Relaxed structures from a DFT study of hexafluoroacetylacetone (enol) adsorbed on β-Si3N4(0001) with 6.0 NH2 and 6.0 NH per nm²

They can include metastable forms and reference structures, such as a clean host or a free molecule. Learned potentials proposed many of the starting structures, and made any amorphous part.

A slab (C5F6H47N69O2Si45), relaxed in r2SCAN+rVV10 with the first 60 atoms held:
174
Lattice="13.1581 0 0 -6.5791 11.3953 0 0 0 30" pbc="T T F"
H 10.907 0.976 5
H 6.859 1.361 5
H 1.971 1.461 5
H 4.328 4.775 5
H 0.28 5.159 5
H 8.55 5.26 5
H -2.251 8.573 5
H 6.859 8.957 5
H 1.971 9.058 5
H 4.546 1.866 5.36
H -0.657 2.727 5.36
H 9.268 3.005 5.359
H -2.033 5.664 5.36
H 5.922 6.525 5.36
H 2.689 6.803 5.359
H 4.546 9.463 5.36
H -0.657 10.323 5.36
H -3.89 10.602 5.359
N 8.772 0 6.197
Si 10.487 0.212 6.197
Si 7.731 1.379 6.197
Si 1.52 2.207 6.197
N -0.203 2.392 6.197
N 4.609 2.426 6.197
N 8.752 2.779 6.197
N 2.193 3.798 6.197
Si 3.908 4.011 6.197
Si 1.152 5.177 6.197
Si 8.099 6.006 6.197
N -1.97 6.225 6.197
N 6.376 6.191 6.197
N 2.173 6.577 6.197
N -4.386 7.597 6.197
Si -2.672 7.809 6.197
Si 7.731 8.975 6.197
Si 1.52 9.804 6.197
N -0.203 9.989 6.197
N 4.609 10.023 6.197
N -4.406 10.375 6.197
N 4.386 0 7.649
N 10.985 1.02 7.649
N 1.97 1.372 7.649
N 6.782 1.406 7.649
Si 5.059 1.591 7.649
Si -1.152 2.42 7.649
Si 9.251 3.586 7.649
N -2.193 3.799 7.649
N 4.406 4.818 7.649
N 0.203 5.205 7.649
N 8.549 5.171 7.649
Si -1.52 5.389 7.649
Si 5.427 6.218 7.649
Si 2.672 7.384 7.649
N 4.386 7.597 7.649
N -2.173 8.617 7.649
N 1.97 8.969 7.649
N 6.782 9.003 7.649
Si 5.059 9.188 7.649
Si -1.152 10.017 7.649
Si -3.908 11.183 7.649
N 8.772 0.002 9.134
Si 10.497 0.198 9.104
Si 7.74 1.39 9.089
Si 1.506 2.21 9.1
N -0.219 2.39 9.094
N 4.617 2.413 9.095
N 8.759 2.793 9.096
N 2.195 3.799 9.124
Si 3.914 4.002 9.105
Si 1.161 5.189 9.103
Si 8.084 6.007 9.102
N -1.959 6.212 9.095
N 6.36 6.187 9.095
N 2.183 6.591 9.096
N -4.386 7.595 9.127
Si -2.665 7.797 9.103
Si 7.737 8.984 9.102
Si 1.509 9.802 9.106
N -0.217 9.995 9.1
N 4.616 10.008 9.097
N -4.401 10.387 9.092
N 1.95 1.377 10.55
Si 5.057 1.578 10.55
Si 9.258 3.614 10.549
N 10.991 0.999 10.561
N 6.789 1.425 10.55
Si -1.161 2.407 10.556
N -2.187 3.801 10.643
N 4.425 4.786 10.565
N 0.224 5.214 10.557
N 8.53 5.175 10.557
Si -1.492 5.389 10.557
Si 5.42 6.2 10.562
Si 2.67 7.397 10.562
N 4.389 7.59 10.648
N -2.173 8.601 10.556
N 1.96 8.976 10.561
N 6.796 9.015 10.556
Si 5.077 9.176 10.559
Si -1.17 10.005 10.557
Si -3.923 11.197 10.553
N -2.203 11.392 10.638
Si 7.787 1.346 11.941
N -0.165 2.414 11.94
N 8.778 2.724 11.936
N 6.429 6.216 11.941
N -2.001 6.257 11.934
N 2.184 6.514 11.939
N -0.152 10.043 11.927
N 4.567 10.038 11.944
N -4.414 10.326 11.935
Si 10.498 0.216 12.029
Si 1.528 2.2 12.018
N 4.56 2.419 11.962
Si 3.901 4.018 12.034
Si 1.153 5.152 12.026
Si 8.125 6.014 12.023
Si -2.679 7.821 12.021
Si 7.721 8.961 12.024
Si 1.534 9.789 12.037
N 2.199 3.783 12.162
N -4.384 7.603 12.172
N 2.202 11.386 12.18
H 4.032 1.802 12.59
H 9.561 2.64 12.588
H -0.495 3.094 12.624
H -2.387 5.629 12.637
H 2.928 6.475 12.637
H 6.087 6.89 12.627
H 4.16 9.412 12.64
H -3.684 10.334 12.644
H -0.627 10.305 12.783
H 5.907 2.092 13.145
N 10.904 1.126 13.436
N 2.1 1.38 13.416
N 6.772 1.581 13.428
N 4.349 4.896 13.444
N 0.162 5.068 13.434
N 8.71 5.193 13.421
N -2.23 8.698 13.437
N 6.731 8.88 13.433
H 5.327 5.137 13.528
H 1.786 8.009 13.541
N 2.068 8.975 13.451
H 1.753 0.459 13.634
H 11.877 1.352 13.586
H 8.457 4.229 13.563
H -0.477 5.827 13.615
H 6.067 9.621 13.599
H -1.256 8.695 13.708
H 6.472 0.75 13.998
H 7.252 2.18 14.094
H 2.16 1.963 14.239
H -2.801 8.488 14.245
H 10.474 0.786 14.286
H 4.031 4.449 14.297
H 0.658 4.806 14.276
H 8.69 5.719 14.284
H 7.211 8.62 14.283
H 1.816 9.481 14.294
O -0.261 10.804 14.962
O 4.803 1.994 15.264
F -0.134 8.345 15.787
C -1.09 10.541 15.863
C 4.2 1.258 16.047
F 2.585 3.021 16.189
C -2.121 11.31 16.395
C -0.926 9.146 16.518
F -2.108 8.504 16.665
C 2.999 1.894 16.8
F 1.932 1.071 16.863
H -2.749 10.854 17.148
F -0.377 9.245 17.739
F 3.327 2.22 18.06

A slab (C5F6H47N69O2Si45), relaxed in r2SCAN+rVV10 with the first 60 atoms held:
174
Lattice="13.1581 0 0 -6.5791 11.3953 0 0 0 30" pbc="T T F"
H 10.907 0.976 5
H 6.859 1.361 5
H 1.971 1.461 5
H 4.328 4.775 5
H 0.28 5.159 5
H 8.55 5.26 5
H -2.251 8.573 5
H 6.859 8.957 5
H 1.971 9.058 5
H 4.546 1.866 5.36
H -0.657 2.727 5.36
H 9.268 3.005 5.359
H -2.033 5.664 5.36
H 5.922 6.525 5.36
H 2.689 6.803 5.359
H 4.546 9.463 5.36
H -0.657 10.323 5.36
H -3.89 10.602 5.359
N 8.772 0 6.197
Si 10.487 0.212 6.197
Si 7.731 1.379 6.197
Si 1.52 2.207 6.197
N -0.203 2.392 6.197
N 4.609 2.426 6.197
N 8.752 2.779 6.197
N 2.193 3.798 6.197
Si 3.908 4.011 6.197
Si 1.152 5.177 6.197
Si 8.099 6.006 6.197
N -1.97 6.225 6.197
N 6.376 6.191 6.197
N 2.173 6.577 6.197
N -4.386 7.597 6.197
Si -2.672 7.809 6.197
Si 7.731 8.975 6.197
Si 1.52 9.804 6.197
N -0.203 9.989 6.197
N 4.609 10.023 6.197
N -4.406 10.375 6.197
N 4.386 0 7.649
N 10.985 1.02 7.649
N 1.97 1.372 7.649
N 6.782 1.406 7.649
Si 5.059 1.591 7.649
Si -1.152 2.42 7.649
Si 9.251 3.586 7.649
N -2.193 3.799 7.649
N 4.406 4.818 7.649
N 0.203 5.205 7.649
N 8.549 5.171 7.649
Si -1.52 5.389 7.649
Si 5.427 6.218 7.649
Si 2.672 7.384 7.649
N 4.386 7.597 7.649
N -2.173 8.617 7.649
N 1.97 8.969 7.649
N 6.782 9.003 7.649
Si 5.059 9.188 7.649
Si -1.152 10.017 7.649
Si -3.908 11.183 7.649
N 8.772 0.001 9.125
Si 10.492 0.201 9.104
Si 7.739 1.39 9.103
Si 1.505 2.212 9.087
N -0.219 2.387 9.099
N 4.609 2.412 9.099
N 8.758 2.795 9.097
N 2.19 3.799 9.124
Si 3.912 4.005 9.103
Si 1.159 5.194 9.103
Si 8.084 6.007 9.103
N -1.962 6.21 9.096
N 6.36 6.192 9.095
N 2.183 6.593 9.097
N -4.388 7.598 9.128
Si -2.667 7.794 9.1
Si 7.735 8.985 9.103
Si 1.51 9.805 9.102
N -0.216 9.986 9.092
N 4.619 10.012 9.095
N -4.398 10.388 9.095
N 1.966 1.375 10.543
Si -3.899 11.191 10.548
N 10.982 1.003 10.559
N 6.794 1.412 10.559
Si 5.075 1.581 10.551
Si -1.17 2.402 10.561
Si 9.246 3.608 10.559
N 4.4 4.812 10.552
N 0.219 5.221 10.556
N 8.535 5.182 10.558
Si -1.499 5.385 10.559
Si 5.415 6.211 10.557
Si 2.671 7.404 10.561
N 4.39 7.604 10.649
N -2.175 8.601 10.553
N 1.952 8.976 10.556
N 6.799 9.034 10.561
Si 5.076 9.193 10.561
Si -1.157 9.996 10.55
N -2.186 11.385 10.64
N -2.19 3.797 10.653
Si 1.536 2.273 11.939
N -0.152 2.392 11.943
N 4.549 2.449 11.925
N 8.744 2.738 11.941
N 6.425 6.221 11.935
N -2.009 6.254 11.939
N 2.172 6.537 11.944
N -0.157 10.005 11.935
N 4.57 10.062 11.941
Si 10.474 0.235 12.036
Si 7.733 1.367 12.017
Si 3.917 4.038 12.031
Si 1.139 5.182 12.029
Si 8.119 6.014 12.025
Si -2.678 7.818 12.017
Si 7.72 8.967 12.029
Si 1.541 9.8 12.027
N -4.389 10.341 11.963
N 2.203 3.816 12.147
N -4.385 7.61 12.175
N 2.184 11.393 12.167
H 9.505 2.682 12.62
H -2.408 5.622 12.632
H 2.908 6.507 12.649
H 6.07 6.873 12.633
H 4.176 9.428 12.636
H -3.579 10.183 12.57
H -0.545 10.615 12.648
H -0.503 3.026 12.662
H 4.841 1.983 12.776
H 1.812 0.332 13.243
N 10.847 1.137 13.442
N 0.148 5.074 13.422
N 8.696 5.202 13.427
N -2.248 8.735 13.422
N 6.73 8.908 13.434
N 2.098 8.99 13.438
N 1.934 1.336 13.453
N 6.749 1.37 13.459
N 4.356 4.877 13.451
H 8.451 4.239 13.59
H 5.324 5.122 13.595
H -0.516 5.808 13.611
H 1.805 8.046 13.635
H -1.262 8.875 13.594
H 6.063 9.649 13.596
H 11.78 1.361 13.758
H 2.881 1.499 13.783
H 6.49 2.283 13.812
H 7.17 0.849 14.219
H 10.258 0.948 14.241
H 1.295 1.658 14.224
H 3.921 4.506 14.292
H 0.605 4.761 14.267
H 8.722 5.734 14.285
H -2.716 8.428 14.265
H 7.197 8.638 14.288
H 2.179 9.542 14.279
O -0.008 2.068 15.166
O 2.62 3.333 15.388
F 10.75 3.705 15.514
C -0.23 2.929 16.041
F 2.449 6.317 16.014
C 1.983 3.999 16.214
C -1.714 3.029 16.458
F 10.885 1.812 16.561
C 0.643 3.85 16.623
F 4.042 5.07 16.79
C 2.715 5.238 16.792
H 0.259 4.516 17.381
F -1.913 3.662 17.624
F 2.343 5.551 18.042

A slab (C5F6H47N69O2Si45), relaxed in r2SCAN+rVV10 with the first 60 atoms held:
174
Lattice="13.1581 0 0 -6.5791 11.3953 0 0 0 30" pbc="T T F"
H 10.907 0.976 5
H 6.859 1.361 5
H 1.971 1.461 5
H 4.328 4.775 5
H 0.28 5.159 5
H 8.55 5.26 5
H -2.251 8.573 5
H 6.859 8.957 5
H 1.971 9.058 5
H 4.546 1.866 5.36
H -0.657 2.727 5.36
H 9.268 3.005 5.359
H -2.033 5.664 5.36
H 5.922 6.525 5.36
H 2.689 6.803 5.359
H 4.546 9.463 5.36
H -0.657 10.323 5.36
H -3.89 10.602 5.359
N 8.772 0 6.197
Si 10.487 0.212 6.197
Si 7.731 1.379 6.197
Si 1.52 2.207 6.197
N -0.203 2.392 6.197
N 4.609 2.426 6.197
N 8.752 2.779 6.197
N 2.193 3.798 6.197
Si 3.908 4.011 6.197
Si 1.152 5.177 6.197
Si 8.099 6.006 6.197
N -1.97 6.225 6.197
N 6.376 6.191 6.197
N 2.173 6.577 6.197
N -4.386 7.597 6.197
Si -2.672 7.809 6.197
Si 7.731 8.975 6.197
Si 1.52 9.804 6.197
N -0.203 9.989 6.197
N 4.609 10.023 6.197
N -4.406 10.375 6.197
N 4.386 0 7.649
N 10.985 1.02 7.649
N 1.97 1.372 7.649
N 6.782 1.406 7.649
Si 5.059 1.591 7.649
Si -1.152 2.42 7.649
Si 9.251 3.586 7.649
N -2.193 3.799 7.649
N 4.406 4.818 7.649
N 0.203 5.205 7.649
N 8.549 5.171 7.649
Si -1.52 5.389 7.649
Si 5.427 6.218 7.649
Si 2.672 7.384 7.649
N 4.386 7.597 7.649
N -2.173 8.617 7.649
N 1.97 8.969 7.649
N 6.782 9.003 7.649
Si 5.059 9.188 7.649
Si -1.152 10.017 7.649
Si -3.908 11.183 7.649
Si 10.492 0.199 9.104
Si 7.738 1.387 9.102
Si 1.51 2.208 9.103
N -0.218 2.396 9.101
N 4.617 2.412 9.096
N 8.758 2.791 9.093
N 2.193 3.801 9.127
Si 3.918 3.998 9.104
Si 1.163 5.188 9.087
Si 8.085 6.008 9.102
N -1.963 6.211 9.096
N 6.36 6.189 9.096
N 2.178 6.592 9.098
N -4.384 7.598 9.128
Si -2.666 7.8 9.103
Si 7.738 8.987 9.103
Si 1.505 9.805 9.103
N -0.219 9.986 9.096
N 4.619 10.009 9.096
N -4.397 10.389 9.095
N 2.193 11.393 9.126
N 0.208 5.214 10.545
N 10.98 1.004 10.557
N 1.969 1.384 10.552
N 6.795 1.416 10.554
Si 5.077 1.586 10.559
Si -1.166 2.401 10.561
Si 9.238 3.598 10.556
N 4.409 4.799 10.557
N 8.539 5.178 10.555
Si -1.519 5.379 10.551
Si 5.416 6.203 10.56
Si 2.671 7.408 10.556
N -2.159 8.591 10.561
N 1.95 8.972 10.558
N 6.799 9.009 10.557
Si 5.081 9.185 10.559
Si -1.159 10.004 10.561
Si -3.909 11.199 10.557
N 10.96 3.794 10.652
N 4.387 7.596 10.652
N -2.19 11.393 10.651
N -0.143 2.408 11.93
N 4.583 2.456 11.944
N 8.743 2.727 11.938
Si 1.2 5.134 11.937
N 6.423 6.209 11.938
N 2.17 6.526 11.944
N -0.154 10.006 11.943
N 4.578 10.056 11.937
N -4.411 10.324 11.934
Si 10.474 0.223 12.026
Si 7.717 1.361 12.022
Si 1.549 2.19 12.031
Si 3.923 4.026 12.037
Si 8.113 6.006 12.02
N -2.008 6.236 11.962
Si -2.68 7.828 12.027
Si 7.724 8.958 12.026
Si 1.542 9.806 12.027
N 8.769 0.001 12.168
N 2.204 3.788 12.165
N -4.38 7.592 12.176
H 4.187 1.828 12.642
H 9.495 2.697 12.624
H -2.537 5.613 12.581
H 2.947 6.452 12.605
H 6.07 6.861 12.637
H 4.189 9.426 12.638
H -3.677 10.317 12.64
H -0.494 10.684 12.626
H -0.628 2.624 12.792
H -0.585 5.949 13.259
N 10.887 1.111 13.44
N 6.728 1.28 13.433
N 2.124 1.387 13.436
N 4.307 4.941 13.429
N 8.702 5.179 13.419
N 0.189 5.293 13.444
N -2.235 8.715 13.433
N 6.734 8.882 13.435
N 2.124 8.993 13.429
H 1.772 0.462 13.634
H 6.077 2.03 13.612
H 8.382 4.234 13.575
H 1.866 8.037 13.613
H -1.265 8.952 13.578
H 6.091 9.641 13.607
H 5.264 5.147 13.664
H 11.838 1.172 13.772
H -0.181 4.408 13.832
H 10.276 0.964 14.231
H 3.718 4.838 14.246
H 0.806 5.575 14.222
H 7.207 1 14.278
H 2.107 1.963 14.268
H 8.668 5.72 14.272
H -2.691 8.441 14.291
H 7.22 8.625 14.283
H 2.17 9.539 14.277
O -0.268 3.042 14.974
O 1.977 5.029 15.485
F -0.126 0.315 15.746
C 0.219 2.643 16.048
C 2.071 4.256 16.455
C -0.439 1.345 16.573
F 11.38 1.453 16.57
F 4.42 4.464 16.684
C 1.289 3.143 16.802
C 3.267 4.581 17.38
H 1.546 2.619 17.709
F -0.067 0.984 17.807
F 3.192 5.846 17.816
F 3.373 3.788 18.457

The free adsorbate (C5F6H2O2), relaxed in r2SCAN+rVV10:
15
C5F6H2O2
O -0.28 2.046 -0.047
C -0.855 0.959 0.078
C -0.199 -0.305 0.015
C 1.15 -0.296 -0.189
O 1.866 0.785 -0.333
C 1.979 -1.565 -0.275
F 1.218 -2.655 -0.132
F 2.913 -1.576 0.682
F 2.597 -1.638 -1.46
C -2.368 0.981 0.369
F -2.973 -0.127 -0.089
F -2.562 1.033 1.698
F -2.952 2.038 -0.182
H -0.739 -1.231 0.12
H 1.205 1.552 -0.256
